Relaxed structures from a DFT study of As on N's site at the threading mixed (a+c) dislocation in GaN (P63mc)

They can include metastable forms and reference structures, such as a clean host or a free molecule. Learned potentials proposed many of the starting structures, and made any amorphous part.

The defect in the dipole's cell (AsGa336N335, charge -2), relaxed in r2SCAN:
672
Lattice="19.2073 -19.3712 2.4399 18.9034 19.3712 -3.2153 0 0 10.3674" pbc="T T T"
N 21.731 9.212 -1.762
N 16.997 11.991 -1.809
N 23.368 11.988 -1.771
N 20.209 11.978 -1.718
N 18.825 14.761 -1.579
N 21.983 14.757 -1.594
N 15.61 14.853 -1.64
Ga 28.053 7.44 -1.514
Ga 13.702 10.143 -1.52
Ga 15.312 7.286 -1.362
Ga 26.466 10.155 -1.366
N 20.682 17.539 -1.382
N 17.517 17.587 -1.372
Ga 26.625 4.709 -1.154
Ga 24.924 7.418 -1.207
Ga 16.915 10.119 -1.237
Ga 23.319 10.152 -1.165
Ga 24.963 12.91 -1.165
Ga 15.383 12.957 -1.229
Ga 18.558 7.35 -1.129
Ga 21.766 7.386 -1.083
Ga 20.136 10.129 -1.121
Ga 18.613 12.897 -1.068
Ga 21.807 12.903 -1.054
Ga 23.505 4.651 -0.962
Ga 28.588 2.067 -0.851
Ga 20.331 4.614 -0.925
Ga 17.255 15.708 -0.911
Ga 20.427 15.674 -0.88
Ga 25.425 1.927 -0.753
Ga 22.276 1.87 -0.672
Ga 19.129 18.457 -0.66
Ga 35.379 1.008 -0.593
Ga 32.201 1.236 -0.632
Ga 19.123 1.828 -0.646
N 32.576 4.783 -0.367
N 7.094 4.639 -0.27
Ga 12.851 0.539 -0.128
Ga 34.172 3.775 -0.108
N 10.368 4.573 -0.101
N 8.868 7.39 -0.057
Ga 29.137 -3.403 -0.018
Ga 9.895 0.842 0.041
Ga 3.596 0.922 0.079
Ga 6.754 0.914 0.058
N 10.532 10.2 0.111
N 12.131 7.311 0.238
Ga 16.775 -3.8 0.302
Ga 5.459 3.697 0.277
Ga 8.668 3.667 0.343
N 29.567 4.793 0.254
N 13.744 4.395 0.427
N 27.992 7.466 0.426
N 13.758 10.14 0.448
Ga 7.217 6.471 0.457
Ga 11.939 3.577 0.57
N 15.346 7.266 0.609
N 26.422 10.179 0.578
N 12.208 -4.779 0.728
Ga 31.2 4.056 0.717
Ga 10.437 6.417 0.651
N 24.9 7.418 0.738
N 16.943 10.116 0.729
N 15.434 12.969 0.735
Ga 15.396 -6.592 0.828
Ga 31.288 -6.357 0.824
N 26.594 4.695 0.787
N 18.576 7.327 0.834
N 20.137 10.132 0.835
N 23.297 10.164 0.784
N 24.92 12.943 0.783
N 10.654 -7.445 0.889
N 17.123 4.499 0.923
Ga 29.618 6.593 0.879
N 21.765 7.377 0.87
Ga 12.098 9.21 0.885
N 18.616 12.917 0.892
N 21.785 12.927 0.899
N 20.352 4.583 1.034
N 23.508 4.634 0.988
Ga 13.685 6.29 1.037
N 17.233 15.746 1.039
N 33.575 -1.597 1.103
N 28.626 2.016 1.1
Ga 28.032 9.265 1.062
Ga 13.745 12.037 1.1
N 20.393 15.712 1.071
N 7.571 -7.394 1.247
Ga 13.847 -4.062 1.185
N 25.439 1.909 1.201
Ga 15.301 9.162 1.219
Ga 12.285 -6.59 1.337
N 9.245 -4.674 1.278
N 30.287 -0.527 1.347
N 32.227 1.355 1.309
N 15.993 1.644 1.339
N 19.143 1.784 1.311
N 22.295 1.844 1.284
Ga 26.511 6.53 1.301
Ga 24.894 9.244 1.346
N 19.094 18.502 1.294
N 35.389 1.066 1.367
Ga 28.201 3.84 1.374
Ga 16.963 6.394 1.412
Ga 18.529 9.196 1.43
Ga 16.971 11.978 1.418
Ga 10.704 -9.249 1.502
N 6.197 -4.614 1.518
Ga 33.269 -3.473 1.46
N 27.254 -0.762 1.469
Ga 20.195 6.45 1.549
Ga 23.375 6.483 1.51
Ga 21.733 9.223 1.469
Ga 20.19 11.974 1.51
Ga 23.367 11.987 1.464
Ga 15.568 14.802 1.537
N 11.209 -1.991 1.567
N 21.031 -0.957 1.617
N 24.167 -0.906 1.551
Ga 15.577 3.522 1.568
Ga 25.123 3.752 1.645
Ga 18.775 14.75 1.636
Ga 21.954 14.745 1.635
N 8.081 -1.853 1.699
N 14.752 -1.367 1.694
N 17.872 -1.052 1.7
Ga 18.798 3.654 1.729
Ga 21.986 3.703 1.743
Ga 9.18 -6.511 1.789
N 26.045 -3.662 1.84
N 29.022 -3.384 1.83
N 4.933 -1.833 1.789
Ga 35.207 -0.817 1.813
N 12.828 0.568 1.802
N 34.149 3.87 1.828
Ga 20.644 17.517 1.845
Ga 10.845 -3.828 1.857
N 22.935 -3.707 1.875
Ga 32.108 -0.597 1.872
Ga 27.095 1.08 1.907
Ga 17.478 17.543 1.861
N 19.823 -3.747 1.985
N 3.62 0.945 2.034
N 6.776 0.939 2.012
N 9.907 0.88 1.992
Ga 20.778 0.915 2.042
Ga 23.933 0.961 1.984
Ga 30.329 1.416 1.962
N 23.086 -14.725 2.135
N 24.785 -6.47 2.112
Ga 17.649 0.836 2.084
Ga 33.847 2.011 2.137
N 19.921 -14.715 2.206
N 24.833 -11.973 2.249
N 23.262 -9.236 2.238
N 21.599 -6.494 2.154
N 28.038 -6.401 2.243
N 16.748 -3.883 2.238
Ga 7.794 -3.711 2.152
Ga 28.918 -1.587 2.189
Ga 14.65 0.58 2.241
N 5.482 3.718 2.234
N 21.636 -11.984 2.269
N 20.088 -9.255 2.347
N 26.483 -9.206 2.295
Ga 4.674 -3.692 2.286
Ga 22.665 -1.836 2.319
Ga 25.818 -1.781 2.251
N 8.696 3.697 2.305
N 16.792 -14.659 2.398
N 18.479 -11.974 2.436
N 18.461 -6.543 2.355
Ga 19.521 -1.882 2.407
Ga 12.878 -1.398 2.404
Ga 9.72 -1.003 2.395
N 7.235 6.483 2.416
Ga 16.375 -2.037 2.519
Ga 3.384 -0.921 2.524
Ga 6.547 -0.93 2.473
N 11.967 3.595 2.525
N 31.079 3.786 2.533
Ga 19.639 -18.443 2.561
N 16.937 -9.261 2.615
Ga 21.435 -4.628 2.646
Ga 24.561 -4.589 2.583
Ga 27.757 -4.48 2.6
N 10.469 6.426 2.617
Ga 21.493 -15.681 2.742
Ga 11.568 1.703 2.72
Ga 8.398 1.82 2.738
Ga 5.231 1.852 2.731
N 15.341 -11.939 2.758
Ga 23.223 -7.378 2.805
Ga 26.441 -7.32 2.843
N 15.337 -6.564 2.766
N 31.413 -6.298 2.831
Ga 18.361 -4.689 2.836
Ga 2.067 1.849 2.761
N 29.553 6.541 2.817
Ga 18.356 -15.666 2.857
Ga 20.071 -12.919 2.948
Ga 23.231 -12.907 2.855
Ga 21.696 -10.157 2.927
Ga 24.876 -10.124 2.895
Ga 20.077 -7.417 2.929
Ga 32.683 4.688 2.879
N 12.136 9.183 2.861
Ga 28.091 -10.104 3.03
N 13.792 -9.245 3.012
N 13.725 -3.779 3.003
Ga 7.108 4.614 2.951
N 13.747 6.286 3.016
N 27.983 9.239 3.002
Ga 18.552 -10.17 3.115
Ga 29.726 -7.232 3.133
Ga 10.368 4.534 3.111
N 13.887 11.931 3.069
Ga 16.943 -12.893 3.186
N 12.212 -11.898 3.201
Ga 16.965 -7.447 3.227
N 26.456 6.488 3.245
Ga 8.853 7.379 3.155
N 15.364 9.121 3.192
N 12.221 -6.531 3.276
Ga 15.311 -4.727 3.323
N 28.103 3.75 3.313
N 24.87 9.228 3.292
Ga 10.491 10.187 3.31
Ga 15.417 -10.151 3.45
N 10.647 -9.211 3.442
N 33.212 -3.524 3.433
N 17 6.362 3.378
Ga 12.088 7.296 3.446
N 18.559 9.181 3.391
N 21.735 9.21 3.421
N 17.03 11.971 3.383
N 23.373 11.987 3.413
N 15.54 3.517 3.516
Ga 29.708 4.739 3.504
N 20.193 6.423 3.505
N 23.345 6.452 3.46
N 20.222 11.973 3.465
N 15.752 14.815 3.48
Ga 13.837 -12.812 3.602
N 25.06 3.7 3.592
N 18.86 14.76 3.591
N 21.996 14.756 3.586
Ga 13.844 -7.453 3.671
N 9.121 -6.467 3.732
N 18.766 3.618 3.689
N 21.94 3.661 3.697
Ga 13.771 4.418 3.659
Ga 28.053 7.441 3.67
Ga 13.74 10.098 3.678
N 10.747 -3.742 3.791
N 35.166 -0.797 3.761
N 32.102 -0.587 3.809
Ga 15.322 7.268 3.825
Ga 26.467 10.155 3.818
N 20.683 17.541 3.8
N 17.519 17.58 3.82
Ga 12.274 -10.117 3.872
N 23.871 0.911 3.941
N 27.038 1.024 3.869
N 30.284 1.341 3.908
Ga 16.93 10.107 3.95
Ga 12.358 -4.733 3.975
N 17.602 0.791 4.034
N 20.725 0.865 3.995
Ga 26.625 4.711 4.032
Ga 24.925 7.418 3.977
Ga 23.321 10.152 4.018
Ga 24.966 12.91 4.018
Ga 15.422 12.951 3.957
Ga 10.72 -7.425 4.134
Ga 31.485 -4.276 4.079
N 7.727 -3.66 4.096
N 28.862 -1.624 4.14
N 33.85 2.083 4.088
Ga 17.088 4.548 4.138
Ga 18.563 7.344 4.056
Ga 21.768 7.385 4.101
Ga 20.142 10.126 4.062
Ga 18.631 12.896 4.113
Ga 21.814 12.903 4.129
N 4.624 -3.65 4.235
N 25.757 -1.829 4.213
N 14.612 0.548 4.174
Ga 23.505 4.651 4.223
N 22.608 -1.889 4.274
Ga 33.512 -1.715 4.301
N 12.824 -1.327 4.338
Ga 28.585 2.074 4.333
Ga 20.333 4.612 4.259
Ga 17.306 15.695 4.298
Ga 20.446 15.673 4.301
N 19.467 -1.939 4.361
N 9.662 -0.951 4.354
N 6.492 -0.882 4.427
Ga 25.424 1.931 4.435
N 19.66 -18.412 4.519
Ga 7.596 -7.394 4.488
Ga 9.274 -4.698 4.523
N 24.539 -4.63 4.54
N 16.372 -2.118 4.468
N 3.338 -0.878 4.477
Ga 19.124 1.826 4.538
Ga 22.277 1.871 4.512
Ga 19.131 18.459 4.526
N 21.384 -4.673 4.595
N 27.73 -4.56 4.57
Ga 30.308 -0.542 4.612
Ga 35.357 0.978 4.592
Ga 32.2 1.242 4.556
Ga 15.976 1.721 4.561
N 21.509 -15.659 4.695
Ga 27.267 -0.76 4.727
N 11.506 1.784 4.677
N 2.024 1.891 4.714
N 5.19 1.89 4.685
N 8.36 1.865 4.694
N 18.361 -15.631 4.806
N 23.236 -12.894 4.809
N 23.195 -7.398 4.759
N 26.433 -7.353 4.808
N 18.282 -4.749 4.779
Ga 6.186 -4.628 4.754
Ga 11.157 -2.077 4.801
Ga 21.021 -0.921 4.846
Ga 24.166 -0.881 4.779
N 32.576 4.777 4.817
N 20.062 -12.902 4.896
N 21.677 -10.157 4.877
N 24.875 -10.129 4.852
N 20.027 -7.439 4.876
Ga 29.318 -3.464 4.88
Ga 8.048 -1.885 4.926
Ga 14.727 -1.284 4.933
Ga 17.86 -0.991 4.924
N 7.088 4.63 4.912
N 28.107 -10.121 4.995
Ga 4.9 -1.854 5.017
N 16.916 -12.864 5.127
N 18.515 -10.169 5.059
N 29.75 -7.292 5.106
Ga 22.947 -3.676 5.108
Ga 26.109 -3.623 5.074
Ga 12.851 0.538 5.056
Ga 34.174 3.77 5.076
N 10.367 4.568 5.082
N 8.855 7.363 5.12
N 16.893 -7.478 5.169
Ga 19.825 -3.709 5.22
Ga 9.894 0.841 5.225
Ga 6.751 0.912 5.241
Ga 18.118 -17.493 5.277
Ga 24.786 -6.433 5.332
N 15.19 -4.82 5.259
Ga 3.59 0.92 5.263
N 10.494 10.122 5.278
Ga 19.967 -14.754 5.442
Ga 23.117 -14.751 5.364
N 15.362 -10.163 5.39
Ga 21.608 -6.466 5.384
N 29.566 4.784 5.442
N 12.131 7.301 5.421
N 13.774 -12.837 5.541
Ga 21.665 -11.993 5.503
Ga 24.842 -11.977 5.475
Ga 23.272 -9.218 5.468
Ga 26.472 -9.188 5.517
Ga 28.027 -6.36 5.451
Ga 16.776 -3.8 5.486
Ga 5.455 3.692 5.46
Ga 8.666 3.663 5.526
Ga 16.864 -14.713 5.638
Ga 20.117 -9.244 5.584
N 13.768 -7.487 5.61
Ga 18.487 -6.514 5.595
N 13.745 4.392 5.611
Ga 7.208 6.457 5.641
N 27.992 7.462 5.61
N 13.745 10.15 5.65
Ga 18.531 -11.993 5.675
N 12.211 -10.141 5.811
Ga 11.939 3.574 5.754
Ga 10.433 6.409 5.834
N 15.344 7.267 5.797
N 26.423 10.177 5.762
Ga 16.987 -9.272 5.857
N 12.209 -4.778 5.912
Ga 31.199 4.049 5.903
N 24.903 7.413 5.923
N 16.941 10.114 5.914
N 15.401 12.976 5.929
Ga 15.41 -11.976 6
Ga 15.398 -6.592 6.012
Ga 31.461 -6.537 5.975
N 31.986 -4.62 6.011
N 26.6 4.684 5.974
N 18.576 7.326 6.018
N 20.139 10.126 6.018
N 23.299 10.161 5.968
N 24.922 12.942 5.967
N 10.655 -7.444 6.072
N 17.124 4.499 6.108
Ga 29.617 6.587 6.063
N 21.769 7.372 6.054
Ga 12.088 9.196 6.068
N 18.619 12.909 6.074
N 21.788 12.924 6.083
N 33.556 -1.645 6.232
N 20.354 4.582 6.219
N 23.515 4.626 6.173
Ga 13.685 6.287 6.221
Ga 28.032 9.261 6.245
Ga 13.85 -9.277 6.256
N 28.637 1.99 6.288
Ga 13.684 12.073 6.323
N 17.331 15.732 6.253
N 20.43 15.711 6.254
Ga 12.281 -11.941 6.445
N 7.573 -7.394 6.43
Ga 13.848 -4.061 6.369
N 25.46 1.884 6.391
Ga 15.293 9.169 6.405
Ga 12.285 -6.59 6.521
N 9.247 -4.673 6.461
N 30.318 -0.583 6.544
N 35.38 1.043 6.545
N 32.229 1.324 6.497
N 15.995 1.644 6.523
N 19.146 1.783 6.496
N 22.302 1.84 6.468
Ga 26.513 6.522 6.485
Ga 24.896 9.241 6.53
N 19.117 18.509 6.478
Ga 28.205 3.82 6.563
Ga 16.962 6.395 6.597
Ga 18.527 9.197 6.614
Ga 16.956 11.984 6.59
Ga 23.369 11.983 6.647
Ga 10.704 -9.248 6.685
N 6.201 -4.614 6.7
Ga 33.47 -3.561 6.697
N 24.185 -0.915 6.734
N 27.307 -0.838 6.673
Ga 20.196 6.449 6.733
Ga 23.378 6.478 6.694
Ga 21.735 9.219 6.653
Ga 20.191 11.966 6.692
Ga 15.621 14.835 6.75
N 11.21 -1.99 6.75
N 21.039 -0.959 6.801
Ga 15.575 3.522 6.751
Ga 25.132 3.737 6.83
Ga 18.831 14.737 6.83
Ga 21.975 14.741 6.821
N 8.082 -1.853 6.882
N 14.753 -1.367 6.878
N 17.876 -1.052 6.884
Ga 18.799 3.654 6.913
Ga 21.989 3.7 6.927
Ga 9.182 -6.511 6.973
Ga 10.846 -3.827 7.04
N 26.124 -3.668 7.033
N 29.309 -3.595 6.963
N 4.934 -1.832 6.972
Ga 35.185 -0.851 7.004
N 12.829 0.568 6.985
N 34.149 3.86 7.01
Ga 17.497 17.549 7.031
Ga 20.658 17.517 7.029
N 22.963 -3.707 7.061
Ga 32.138 -0.64 7.072
Ga 27.123 1.035 7.096
N 18.074 -17.449 7.229
N 19.834 -3.747 7.169
N 3.619 0.946 7.217
N 6.776 0.939 7.195
N 9.907 0.881 7.176
Ga 20.782 0.914 7.226
Ga 23.94 0.954 7.17
Ga 30.337 1.379 7.152
N 23.082 -14.728 7.318
N 21.601 -6.493 7.336
N 24.785 -6.471 7.29
Ga 7.797 -3.711 7.335
Ga 28.983 -1.703 7.338
Ga 17.651 0.836 7.268
Ga 33.846 1.999 7.323
N 19.915 -14.721 7.39
N 24.827 -11.98 7.432
N 23.258 -9.235 7.422
N 28.023 -6.445 7.416
N 16.753 -3.883 7.421
Ga 14.65 0.58 7.425
N 5.48 3.717 7.418
N 21.633 -11.985 7.453
N 20.087 -9.254 7.531
N 26.472 -9.22 7.479
N 18.462 -6.542 7.538
Ga 4.681 -3.692 7.469
Ga 22.675 -1.837 7.504
Ga 25.826 -1.789 7.451
N 8.695 3.697 7.488
N 16.791 -14.662 7.581
N 18.478 -11.974 7.619
Ga 19.526 -1.882 7.59
Ga 12.879 -1.397 7.587
Ga 9.721 -1.003 7.579
N 7.229 6.477 7.601
Ga 19.632 -18.448 7.746
Ga 30.978 -4.503 7.696
Ga 16.378 -2.037 7.703
Ga 3.385 -0.92 7.708
Ga 6.548 -0.929 7.656
N 11.966 3.596 7.709
N 31.082 3.78 7.719
N 16.937 -9.262 7.799
Ga 21.45 -4.626 7.828
Ga 24.595 -4.591 7.762
Ga 27.794 -4.521 7.769
N 10.466 6.424 7.801
Ga 21.488 -15.685 7.926
N 15.341 -11.941 7.942
N 15.338 -6.564 7.95
N 31.264 -6.545 7.877
Ga 11.568 1.703 7.904
Ga 2.066 1.849 7.945
Ga 8.398 1.819 7.922
Ga 5.23 1.851 7.915
Ga 18.349 -15.677 8.041
Ga 23.226 -12.911 8.039
Ga 23.221 -7.376 7.988
Ga 26.42 -7.335 8.028
Ga 18.368 -4.688 8.019
N 29.553 6.539 8.001
N 12.12 9.182 8.043
Ga 20.068 -12.922 8.132
Ga 21.693 -10.158 8.111
Ga 24.866 -10.131 8.079
Ga 20.078 -7.416 8.113
Ga 7.106 4.611 8.136
Ga 32.685 4.684 8.062
Ga 28.063 -10.149 8.215
N 13.792 -9.246 8.196
N 13.727 -3.78 8.186
N 13.744 6.291 8.2
N 27.982 9.238 8.186
Ga 18.552 -10.17 8.299
Ga 29.628 -7.37 8.329
Ga 10.367 4.533 8.295
Ga 8.847 7.371 8.343
N 13.758 12.025 8.302
Ga 16.942 -12.895 8.37
N 12.211 -11.902 8.385
Ga 16.965 -7.447 8.411
N 26.456 6.486 8.428
N 15.338 9.152 8.374
N 12.222 -6.531 8.46
Ga 15.314 -4.728 8.506
N 33.616 -3.322 8.54
N 28.105 3.744 8.498
N 24.868 9.228 8.476
Ga 10.472 10.174 8.508
Ga 15.417 -10.152 8.633
N 10.647 -9.213 8.626
N 16.992 6.373 8.562
N 23.344 6.452 8.643
Ga 12.085 7.299 8.63
N 18.548 9.191 8.575
N 15.539 3.519 8.698
Ga 29.709 4.737 8.685
N 20.189 6.426 8.689
Ga 13.837 -12.816 8.786
N 25.061 3.696 8.774
Ga 13.772 4.422 8.843
Ga 13.844 -7.454 8.855
N 9.122 -6.468 8.916
N 18.763 3.621 8.872
N 21.938 3.661 8.88
N 10.75 -3.742 8.974
N 35.218 -0.736 8.952
N 32.13 -0.595 9.012
N 27.041 1.011 9.046
Ga 12.274 -10.12 9.056
N 23.87 0.908 9.124
N 30.277 1.314 9.086
Ga 12.361 -4.734 9.159
N 17.602 0.792 9.217
N 20.724 0.865 9.178
Ga 10.722 -7.426 9.317
N 7.733 -3.66 9.28
N 28.87 -1.685 9.284
N 33.851 2.09 9.273
Ga 17.084 4.554 9.32
N 4.639 -3.65 9.419
N 25.754 -1.837 9.401
N 14.612 0.549 9.357
N 19.466 -1.939 9.544
N 22.607 -1.89 9.456
Ga 33.584 -1.699 9.489
N 12.825 -1.326 9.522
N 9.664 -0.95 9.538
N 6.497 -0.881 9.611
N 19.659 -18.412 9.701
Ga 7.597 -7.397 9.672
Ga 9.277 -4.699 9.706
N 24.527 -4.639 9.712
N 27.717 -4.58 9.72
N 16.371 -2.118 9.652
N 3.349 -0.876 9.661
Ga 15.976 1.723 9.745
N 21.379 -4.675 9.776
Ga 30.312 -0.575 9.784
N 21.508 -15.659 9.879
N 23.186 -7.401 9.942
Ga 6.195 -4.63 9.939
Ga 27.277 -0.769 9.897
N 11.507 1.786 9.861
N 2.031 1.895 9.898
N 5.194 1.893 9.87
N 8.362 1.868 9.878
N 18.357 -15.637 9.988
N 23.234 -12.896 9.993
N 24.867 -10.133 10.036
N 26.412 -7.359 9.993
N 18.279 -4.75 9.962
Ga 11.159 -2.077 9.985
Ga 21.02 -0.922 10.03
Ga 24.164 -0.883 9.969
N 20.059 -12.904 10.08
N 21.673 -10.159 10.061
N 20.024 -7.44 10.059
Ga 8.051 -1.885 10.11
Ga 14.727 -1.284 10.116
Ga 17.859 -0.99 10.107
N 18.513 -10.17 10.243
N 28.089 -10.142 10.181
As 31.391 -4.182 10.157
Ga 4.907 -1.854 10.201
N 16.915 -12.868 10.311
N 29.671 -7.352 10.305
Ga 22.941 -3.678 10.291
Ga 26.089 -3.638 10.262
N 16.892 -7.479 10.352
N 15.188 -4.82 10.442
Ga 19.823 -3.71 10.403
Ga 18.11 -17.502 10.457
Ga 23.116 -14.752 10.548
Ga 24.774 -6.435 10.521
Ga 19.963 -14.757 10.624
N 15.361 -10.165 10.573
Ga 21.603 -6.466 10.569
Ga 28.004 -6.37 10.644
N 13.775 -12.84 10.724
Ga 21.663 -11.994 10.686
Ga 24.839 -11.98 10.659
Ga 23.268 -9.22 10.652
Ga 26.466 -9.193 10.701
Ga 16.863 -14.718 10.822
Ga 20.115 -9.245 10.767
N 13.767 -7.488 10.794
Ga 18.485 -6.514 10.779
Ga 18.529 -11.995 10.858
N 12.211 -10.143 10.994
Ga 16.986 -9.273 11.041
Ga 15.41 -11.978 11.183
Ga 13.85 -9.278 11.44
Ga 12.281 -11.943 11.628
N 18.092 -17.429 12.411
